Relaxed surfaces of BiTe15Zr8 (Cm)

Miller indices refer to the conventional cell with roughly a = 27.8 Å, b = 16.1 Å, c = 6.9 Å, beta = 90.0°. A slab's termination, or an adsorbate's site, needn't be the most stable one. Unless it was free, the lattice is the bulk crystal's, which may come from another functional.

A (001) slab (4 Bi, 60 Te and 32 Zr atoms), relaxed in r2SCAN with the first 32 atoms held:
96
Lattice="15.9735 0 0 7.9867 13.9039 0 0 0 25.7194" pbc="T T F"
Te 2.021 2.328 11.235
Te 5.988 2.31 11.154
Te 9.985 2.31 11.154
Te 13.953 2.328 11.235
Te 4.014 5.788 11.18
Te 7.987 5.769 11.154
Te 11.959 5.788 11.18
Te 15.973 5.802 11.21
Te 5.998 9.247 11.207
Te 9.975 9.247 11.207
Te 13.97 9.272 11.2
Te 17.977 9.272 11.2
Te 11.979 12.755 11.211
Te 15.973 12.764 11.178
Te 19.968 12.755 11.211
Te 7.987 12.739 11.262
Bi 9.856 13.882 14.458
Bi 22.091 13.882 14.458
Te 3.954 3.461 14.604
Te 7.987 3.469 14.573
Te 12.02 3.461 14.604
Te 15.973 3.461 14.642
Te 5.985 6.97 14.597
Te 9.988 6.97 14.597
Te 13.982 6.958 14.62
Te 17.965 6.958 14.62
Te 15.973 10.434 14.623
Te 7.987 10.465 14.624
Te 11.962 10.452 14.625
Te 19.985 10.452 14.625
Te 13.929 13.89 14.593
Te 18.018 13.89 14.593
Bi 9.636 13.819 7.408
Bi 22.311 13.819 7.408
Te 3.941 3.428 7.647
Te 12.032 3.428 7.647
Te 7.987 3.462 7.611
Te 5.983 6.966 7.632
Te 9.991 6.966 7.632
Te 13.893 13.893 7.635
Te 18.054 13.893 7.635
Te 15.973 3.442 7.685
Te 13.983 6.95 7.655
Te 17.964 6.95 7.655
Te 15.973 10.43 7.665
Te 7.987 10.458 7.652
Te 11.948 10.461 7.668
Te 19.998 10.461 7.668
Zr 7.987 1.118 9.357
Zr 3.981 1.177 9.448
Zr 11.993 1.177 9.448
Zr 5.995 4.642 9.369
Zr 9.978 4.642 9.369
Zr 14 4.643 9.435
Zr 17.947 4.643 9.435
Zr 7.987 8.144 9.423
Zr 11.983 8.091 9.418
Zr 15.973 8.132 9.433
Zr 19.963 8.091 9.418
Zr 13.955 11.575 9.435
Zr 17.991 11.575 9.435
Zr 9.979 11.566 9.505
Zr 21.968 11.566 9.505
Zr 15.973 1.183 9.608
Zr 7.987 1.151 16.333
Zr 5.984 4.633 16.333
Zr 9.99 4.633 16.333
Zr 3.964 1.152 16.385
Zr 12.01 1.152 16.385
Zr 13.986 4.645 16.396
Zr 17.96 4.645 16.396
Zr 7.987 8.126 16.375
Zr 11.977 8.12 16.378
Zr 15.973 8.124 16.387
Zr 19.969 8.12 16.378
Zr 9.975 11.594 16.445
Zr 13.968 11.589 16.386
Zr 17.979 11.589 16.386
Zr 21.972 11.594 16.445
Zr 15.973 1.176 16.521
Te 5.989 2.32 18.111
Te 9.984 2.32 18.111
Te 4.017 5.798 18.136
Te 7.987 5.777 18.11
Te 11.956 5.798 18.136
Te 15.973 12.775 18.133
Te 2.028 2.349 18.2
Te 13.946 2.349 18.2
Te 15.973 5.813 18.167
Te 5.999 9.252 18.167
Te 9.975 9.252 18.167
Te 13.97 9.279 18.156
Te 17.977 9.279 18.156
Te 7.987 12.734 18.237
Te 11.991 12.761 18.171
Te 19.956 12.761 18.171

A (001) slab (4 Bi, 60 Te and 32 Zr atoms), relaxed in r2SCAN with the first 48 atoms held:
96
Lattice="15.9735 0 0 7.9867 13.9039 0 0 0 25.7194" pbc="T T F"
Bi 9.636 13.819 6.158
Bi 22.311 13.819 6.158
Te 3.941 3.428 6.397
Te 12.032 3.428 6.397
Te 15.973 3.442 6.435
Te 7.987 3.462 6.361
Te 5.983 6.966 6.382
Te 9.991 6.966 6.382
Te 13.983 6.95 6.405
Te 17.964 6.95 6.405
Te 15.973 10.43 6.415
Te 7.987 10.458 6.402
Te 11.948 10.461 6.418
Te 19.998 10.461 6.418
Te 13.893 13.893 6.385
Te 18.054 13.893 6.385
Zr 7.987 1.118 8.107
Zr 5.995 4.642 8.119
Zr 9.978 4.642 8.119
Zr 3.981 1.177 8.198
Zr 11.993 1.177 8.198
Zr 14 4.643 8.185
Zr 17.947 4.643 8.185
Zr 7.987 8.144 8.173
Zr 11.983 8.091 8.168
Zr 15.973 8.132 8.183
Zr 19.963 8.091 8.168
Zr 13.955 11.575 8.185
Zr 17.991 11.575 8.185
Zr 9.979 11.566 8.255
Zr 21.968 11.566 8.255
Zr 15.973 1.183 8.358
Te 5.988 2.31 9.904
Te 9.985 2.31 9.904
Te 4.014 5.788 9.93
Te 7.987 5.769 9.904
Te 11.959 5.788 9.93
Te 15.973 12.764 9.928
Te 2.021 2.328 9.985
Te 13.953 2.328 9.985
Te 15.973 5.802 9.96
Te 5.998 9.247 9.957
Te 9.975 9.247 9.957
Te 13.97 9.272 9.95
Te 17.977 9.272 9.95
Te 7.987 12.739 10.012
Te 11.979 12.755 9.961
Te 19.968 12.755 9.961
Bi 1.71 0.005 13.308
Bi 14.264 0.005 13.308
Te 7.987 3.496 13.335
Te 5.897 0.021 13.383
Te 10.077 0.021 13.383
Te 3.924 3.465 13.411
Te 12.05 3.465 13.411
Te 5.987 7.005 13.38
Te 9.987 7.005 13.38
Te 13.983 6.974 13.417
Te 17.964 6.974 13.417
Te 11.923 10.502 13.442
Te 15.973 10.463 13.409
Te 20.024 10.502 13.442
Te 15.973 3.44 13.515
Te 7.987 10.513 13.466
Zr 7.987 1.162 15.079
Zr 5.986 4.661 15.097
Zr 9.987 4.661 15.097
Zr 3.961 1.192 15.209
Zr 12.012 1.192 15.209
Zr 13.996 4.681 15.218
Zr 17.951 4.681 15.218
Zr 11.982 8.133 15.165
Zr 19.965 8.133 15.165
Zr 7.987 8.15 15.179
Zr 15.973 8.164 15.179
Zr 13.959 11.612 15.174
Zr 17.988 11.612 15.174
Zr 9.972 11.598 15.319
Zr 21.975 11.598 15.319
Zr 15.973 1.218 15.507
Te 6.005 2.348 16.886
Te 9.969 2.348 16.886
Te 4.037 5.83 16.929
Te 7.987 5.775 16.887
Te 11.936 5.83 16.929
Te 13.97 9.309 16.947
Te 17.977 9.309 16.947
Te 15.973 12.814 16.905
Te 15.973 5.858 16.984
Te 6 9.241 16.987
Te 9.973 9.241 16.987
Te 12.002 12.791 16.985
Te 19.945 12.791 16.985
Te 2.078 2.405 17.068
Te 13.895 2.405 17.068
Te 7.987 12.733 17.134

A (001) slab with H added as an adsorbate (4 Bi, 1 H, 60 Te and 32 Zr atoms), relaxed in r2SCAN with the first 48 atoms held:
97
Lattice="15.9735 0 0 7.9867 13.9039 0 0 0 25.7194" pbc="T T F"
Te 7.987 12.734 6.233
Te 2.028 2.349 6.269
Te 13.946 2.349 6.269
Te 4.017 5.798 6.333
Te 11.956 5.798 6.333
Te 15.973 5.813 6.302
Te 5.999 9.252 6.302
Te 9.975 9.252 6.302
Te 13.97 9.279 6.313
Te 17.977 9.279 6.313
Te 11.991 12.761 6.298
Te 15.973 12.775 6.336
Te 19.956 12.761 6.298
Te 5.989 2.32 6.359
Te 9.984 2.32 6.359
Te 7.987 5.777 6.36
Zr 15.973 1.176 7.948
Zr 9.975 11.594 8.024
Zr 21.972 11.594 8.024
Zr 3.964 1.152 8.084
Zr 7.987 1.151 8.137
Zr 12.01 1.152 8.084
Zr 5.984 4.633 8.136
Zr 9.99 4.633 8.136
Zr 13.986 4.645 8.074
Zr 17.96 4.645 8.074
Zr 7.987 8.126 8.095
Zr 11.977 8.12 8.092
Zr 15.973 8.124 8.082
Zr 19.969 8.12 8.092
Zr 13.968 11.589 8.084
Zr 17.979 11.589 8.084
Te 15.973 3.461 9.828
Te 13.982 6.958 9.849
Te 17.965 6.958 9.849
Te 15.973 10.434 9.847
Te 7.987 10.465 9.846
Te 11.962 10.452 9.844
Te 19.985 10.452 9.844
Te 3.954 3.461 9.865
Te 7.987 3.469 9.896
Te 12.02 3.461 9.865
Te 5.985 6.97 9.872
Te 9.988 6.97 9.872
Te 13.929 13.89 9.877
Te 18.018 13.89 9.877
Bi 9.856 13.882 10.012
Bi 22.091 13.882 10.012
Te 5.99 2.33 13.235
Te 1.942 2.365 13.211
Te 11.989 12.692 13.198
Te 9.957 2.325 13.291
Te 3.968 5.814 13.348
Te 7.969 5.772 13.301
Te 7.899 12.711 13.307
Te 15.971 12.737 13.329
Te 14.036 2.276 13.353
Te 11.986 5.809 13.361
Te 15.941 5.799 13.354
Te 13.958 9.245 13.35
Te 5.952 9.327 13.392
Te 17.95 9.26 13.373
Te 9.966 9.384 13.38
Te 19.989 12.701 13.371
Zr 3.978 1.153 14.858
Zr 16.079 1.08 15.045
Zr 11.946 1.168 14.997
Zr 7.974 8.077 14.998
Zr 7.958 1.132 15.081
Zr 5.951 4.622 15.096
Zr 9.975 4.628 15.096
Zr 13.973 4.605 15.129
Zr 17.95 4.613 15.074
Zr 11.942 8.135 15.124
Zr 19.964 8.125 15.145
Zr 13.943 11.594 15.056
Zr 17.968 11.569 15.126
Zr 9.978 11.808 15.094
Zr 15.946 8.101 15.152
Zr 22.013 11.658 15.236
H 2.161 0.077 15.289
Te 5.853 0.035 16.791
Te 3.951 3.332 16.795
Te 7.957 3.458 16.843
Te 9.972 0.024 16.853
Te 15.996 3.335 16.88
Te 11.96 3.446 16.862
Te 6.004 6.928 16.857
Te 9.947 6.949 16.855
Te 13.934 6.932 16.898
Te 17.948 6.9 16.887
Te 15.915 10.446 16.873
Te 19.934 10.439 16.932
Te 11.894 10.538 16.868
Te 8.004 10.284 16.983
Bi 13.703 0.091 17.233
Bi 8.516 13.138 17.587

A (001) slab with H added as an adsorbate (4 Bi, 1 H, 60 Te and 32 Zr atoms), relaxed in r2SCAN with the first 48 atoms held:
97
Lattice="15.9735 0 0 7.9867 13.9039 0 0 0 25.7194" pbc="T T F"
Te 7.987 12.734 6.233
Te 2.028 2.349 6.269
Te 13.946 2.349 6.269
Te 4.017 5.798 6.333
Te 11.956 5.798 6.333
Te 15.973 5.813 6.302
Te 5.999 9.252 6.302
Te 9.975 9.252 6.302
Te 13.97 9.279 6.313
Te 17.977 9.279 6.313
Te 11.991 12.761 6.298
Te 15.973 12.775 6.336
Te 19.956 12.761 6.298
Te 5.989 2.32 6.359
Te 9.984 2.32 6.359
Te 7.987 5.777 6.36
Zr 15.973 1.176 7.948
Zr 9.975 11.594 8.024
Zr 21.972 11.594 8.024
Zr 3.964 1.152 8.084
Zr 7.987 1.151 8.137
Zr 12.01 1.152 8.084
Zr 5.984 4.633 8.136
Zr 9.99 4.633 8.136
Zr 13.986 4.645 8.074
Zr 17.96 4.645 8.074
Zr 7.987 8.126 8.095
Zr 11.977 8.12 8.092
Zr 15.973 8.124 8.082
Zr 19.969 8.12 8.092
Zr 13.968 11.589 8.084
Zr 17.979 11.589 8.084
Te 15.973 3.461 9.828
Te 13.982 6.958 9.849
Te 17.965 6.958 9.849
Te 15.973 10.434 9.847
Te 7.987 10.465 9.846
Te 11.962 10.452 9.844
Te 19.985 10.452 9.844
Te 3.954 3.461 9.865
Te 7.987 3.469 9.896
Te 12.02 3.461 9.865
Te 5.985 6.97 9.872
Te 9.988 6.97 9.872
Te 13.929 13.89 9.877
Te 18.018 13.89 9.877
Bi 9.856 13.882 10.012
Bi 22.091 13.882 10.012
Te 2.105 2.362 13.192
Te 13.919 2.351 13.204
Te 7.944 12.7 13.249
Te 9.946 2.314 13.343
Te 4.038 5.802 13.328
Te 11.934 5.806 13.31
Te 15.991 5.825 13.269
Te 6.002 9.244 13.344
Te 9.961 9.219 13.3
Te 13.971 9.276 13.308
Te 17.994 9.291 13.324
Te 11.963 12.744 13.319
Te 5.996 2.301 13.379
Te 7.983 5.734 13.359
Te 20.027 12.746 13.37
Te 15.983 12.77 13.368
Zr 16.043 1.23 14.756
Zr 11.937 1.224 15.009
Zr 13.992 4.644 14.998
Zr 17.978 4.676 15.033
Zr 9.969 11.53 15.008
Zr 3.978 1.168 15.07
Zr 9.963 4.644 15.142
Zr 7.988 8.098 15.099
Zr 11.995 8.079 15.088
Zr 15.97 8.136 15.067
Zr 19.974 8.094 15.117
Zr 13.955 11.573 15.084
Zr 18.003 11.567 15.107
Zr 22.003 11.554 15.103
Zr 7.979 1.105 15.192
Zr 5.992 4.618 15.161
Te 12.057 3.439 16.844
Te 15.966 3.438 16.753
Te 13.989 6.935 16.834
Te 11.94 10.455 16.845
Te 10.095 0.014 16.887
Te 3.928 3.433 16.862
Te 7.99 3.466 16.922
Te 5.982 6.949 16.899
Te 10.014 6.934 16.888
Te 17.947 6.919 16.852
Te 8.043 10.358 16.88
Te 15.972 10.421 16.858
Te 19.977 10.412 16.884
H 22.08 12.399 16.935
Te 13.887 13.887 16.895
Bi 9.645 13.865 17.036
Bi 14.427 0.365 17.221

A (001) slab with N added as an adsorbate (4 Bi, 1 N, 60 Te and 32 Zr atoms), relaxed in r2SCAN with the first 48 atoms held:
97
Lattice="15.9735 0 0 7.9867 13.9039 0 0 0 25.7194" pbc="T T F"
Te 7.987 12.734 6.233
Te 2.028 2.349 6.269
Te 13.946 2.349 6.269
Te 4.017 5.798 6.333
Te 11.956 5.798 6.333
Te 15.973 5.813 6.302
Te 5.999 9.252 6.302
Te 9.975 9.252 6.302
Te 13.97 9.279 6.313
Te 17.977 9.279 6.313
Te 11.991 12.761 6.298
Te 15.973 12.775 6.336
Te 19.956 12.761 6.298
Te 5.989 2.32 6.359
Te 9.984 2.32 6.359
Te 7.987 5.777 6.36
Zr 15.973 1.176 7.948
Zr 9.975 11.594 8.024
Zr 21.972 11.594 8.024
Zr 3.964 1.152 8.084
Zr 7.987 1.151 8.137
Zr 12.01 1.152 8.084
Zr 5.984 4.633 8.136
Zr 9.99 4.633 8.136
Zr 13.986 4.645 8.074
Zr 17.96 4.645 8.074
Zr 7.987 8.126 8.095
Zr 11.977 8.12 8.092
Zr 15.973 8.124 8.082
Zr 19.969 8.12 8.092
Zr 13.968 11.589 8.084
Zr 17.979 11.589 8.084
Te 15.973 3.461 9.828
Te 13.982 6.958 9.849
Te 17.965 6.958 9.849
Te 15.973 10.434 9.847
Te 7.987 10.465 9.846
Te 11.962 10.452 9.844
Te 19.985 10.452 9.844
Te 3.954 3.461 9.865
Te 7.987 3.469 9.896
Te 12.02 3.461 9.865
Te 5.985 6.97 9.872
Te 9.988 6.97 9.872
Te 13.929 13.89 9.877
Te 18.018 13.89 9.877
Bi 9.856 13.882 10.012
Bi 22.091 13.882 10.012
Te 2.013 2.404 13.154
Te 5.971 2.277 13.34
Te 14.028 2.283 13.316
Te 7.989 5.738 13.345
Te 4.005 5.78 13.317
Te 15.958 5.815 13.304
Te 5.986 9.195 13.28
Te 13.959 9.278 13.349
Te 17.962 9.261 13.339
Te 7.942 12.697 13.25
Te 11.977 12.676 13.269
Te 19.974 12.751 13.333
Te 10.01 2.301 13.378
Te 11.961 5.813 13.351
Te 9.984 9.367 13.387
Te 15.958 12.747 13.36
Zr 3.743 1.034 15.036
Zr 16.194 1.093 15.023
Zr 8.007 8.108 15.041
Zr 21.986 11.493 14.993
Zr 7.925 1.129 15.126
Zr 12.04 1.181 15.072
Zr 5.972 4.58 15.101
Zr 9.989 4.616 15.126
Zr 13.995 4.629 15.054
Zr 17.956 4.608 15.052
Zr 11.928 8.148 15.112
Zr 15.947 8.12 15.112
Zr 19.958 8.066 15.1
Zr 13.93 11.592 15.115
Zr 17.992 11.585 15.105
Zr 9.928 11.886 15.25
N 1.984 0.087 15.707
Te 3.925 3.369 16.821
Te 15.984 3.426 16.818
Te 5.994 6.915 16.843
Te 19.977 10.414 16.848
Te 5.879 0.022 16.854
Te 10.052 0.002 16.857
Te 12.026 3.448 16.872
Te 7.974 3.455 16.886
Te 13.959 6.925 16.853
Te 17.961 6.915 16.853
Te 9.968 6.96 16.882
Te 7.903 10.368 16.867
Te 15.958 10.428 16.866
Te 11.917 10.487 16.899
Bi 22.12 13.754 17.122
Bi 9.135 13.694 17.787

A (001) slab (4 Bi, 60 Te and 32 Zr atoms), relaxed in r2SCAN with the first 48 atoms held:
96
Lattice="15.9735 0 0 7.9867 13.9039 0 0 0 25.7194" pbc="T T F"
Te 7.987 12.734 6.233
Te 2.028 2.349 6.269
Te 13.946 2.349 6.269
Te 4.017 5.798 6.333
Te 11.956 5.798 6.333
Te 15.973 5.813 6.302
Te 5.999 9.252 6.302
Te 9.975 9.252 6.302
Te 13.97 9.279 6.313
Te 17.977 9.279 6.313
Te 11.991 12.761 6.298
Te 15.973 12.775 6.336
Te 19.956 12.761 6.298
Te 5.989 2.32 6.359
Te 9.984 2.32 6.359
Te 7.987 5.777 6.36
Zr 15.973 1.176 7.948
Zr 9.975 11.594 8.024
Zr 21.972 11.594 8.024
Zr 3.964 1.152 8.084
Zr 7.987 1.151 8.137
Zr 12.01 1.152 8.084
Zr 5.984 4.633 8.136
Zr 9.99 4.633 8.136
Zr 13.986 4.645 8.074
Zr 17.96 4.645 8.074
Zr 7.987 8.126 8.095
Zr 11.977 8.12 8.092
Zr 15.973 8.124 8.082
Zr 19.969 8.12 8.092
Zr 13.968 11.589 8.084
Zr 17.979 11.589 8.084
Te 15.973 3.461 9.828
Te 13.982 6.958 9.849
Te 17.965 6.958 9.849
Te 15.973 10.434 9.847
Te 7.987 10.465 9.846
Te 11.962 10.452 9.844
Te 19.985 10.452 9.844
Te 3.954 3.461 9.865
Te 7.987 3.469 9.896
Te 12.02 3.461 9.865
Te 5.985 6.97 9.872
Te 9.988 6.97 9.872
Te 13.929 13.89 9.877
Te 18.018 13.89 9.877
Bi 9.856 13.882 10.012
Bi 22.091 13.882 10.012
Te 2.056 2.339 13.232
Te 13.883 2.338 13.23
Te 7.97 12.686 13.179
Te 15.955 5.801 13.294
Te 5.989 9.194 13.304
Te 9.948 9.195 13.305
Te 13.945 9.265 13.324
Te 17.964 9.263 13.323
Te 19.95 12.75 13.305
Te 11.96 12.751 13.31
Te 5.976 2.299 13.41
Te 9.96 2.298 13.409
Te 7.968 5.727 13.406
Te 4.016 5.778 13.357
Te 11.919 5.779 13.356
Te 15.954 12.775 13.377
Zr 15.954 1.175 14.793
Zr 9.952 11.54 14.973
Zr 21.959 11.539 14.969
Zr 3.943 1.15 15.086
Zr 11.993 1.148 15.082
Zr 13.981 4.634 15.061
Zr 17.93 4.633 15.063
Zr 7.968 8.107 15.111
Zr 11.962 8.077 15.114
Zr 15.954 8.122 15.081
Zr 19.944 8.079 15.113
Zr 13.933 11.559 15.094
Zr 17.978 11.562 15.091
Zr 7.966 1.102 15.217
Zr 5.97 4.617 15.195
Zr 9.968 4.612 15.193
Te 15.954 3.39 16.777
Te 7.968 10.469 16.842
Te 11.911 10.454 16.843
Te 20 10.455 16.841
Te 3.896 3.416 16.882
Te 12.04 3.414 16.879
Te 13.972 6.927 16.858
Te 17.937 6.929 16.858
Te 5.961 6.963 16.909
Te 9.974 6.962 16.909
Te 15.955 10.415 16.856
Te 13.858 13.876 16.903
Te 18.053 13.874 16.901
Te 7.968 3.45 16.957
Bi 9.61 13.835 17.033
Bi 22.307 13.831 17.032
